Relaxed surfaces of Sc3Rh9Ba2 (Immm)

Miller indices refer to the conventional cell with roughly a = 3.9 Å, b = 3.9 Å, c = 34.5 Å. A slab's termination, or an adsorbate's site, needn't be the most stable one. Unless it was free, the lattice is the bulk crystal's, which may come from another functional.

A (001) slab (2 Ba, 9 Rh and 3 Sc atoms), relaxed in RPBE:
14
Lattice="3.9474 0 0 0 3.9332 0 0 0 29.7924" pbc="T T F"
Ba 0 1.967 7.751
Rh 1.974 0 8.967
Rh 0 0 10.874
Sc 1.974 1.967 10.998
Rh 1.974 0 12.913
Rh 0 1.967 12.917
Rh 0 0 14.896
Sc 1.974 1.967 14.896
Rh 1.974 0 16.879
Rh 0 1.967 16.876
Sc 1.974 1.967 18.794
Rh 0 0 18.918
Rh 1.974 0 20.825
Ba 0 1.967 22.041

A (001) slab with N added as an adsorbate (4 Ba, 1 N, 18 Rh and 6 Sc atoms), relaxed in RPBE with the first 20 atoms held:
29
Lattice="3.9474 3.9332 0 -3.9474 3.9332 0 0 0 29.7924" pbc="T T F"
Ba 0 1.967 6.501
Ba 0 5.9 6.501
Rh -1.974 3.933 7.717
Rh 1.974 3.933 7.717
Rh 0 0 9.624
Rh 0 3.933 9.624
Sc -1.974 1.967 9.748
Sc 1.974 1.967 9.748
Rh 0 1.967 11.667
Rh -1.974 3.933 11.663
Rh 1.974 3.933 11.663
Rh 0 5.9 11.667
Rh 0 0 13.646
Sc -1.974 1.967 13.646
Sc 1.974 1.967 13.646
Rh 0 3.933 13.646
Rh 0 1.967 15.626
Rh -1.974 3.933 15.629
Rh 1.974 3.933 15.629
Rh 0 5.9 15.626
Sc -1.974 2.039 17.563
Sc -1.974 5.828 17.563
Rh 0.021 3.933 17.669
Rh 3.926 3.933 17.669
Rh 1.974 3.933 19.321
Rh -1.974 3.933 19.561
Ba 0 1.967 21.077
Ba 0 5.9 21.077
N 1.974 3.933 21.192
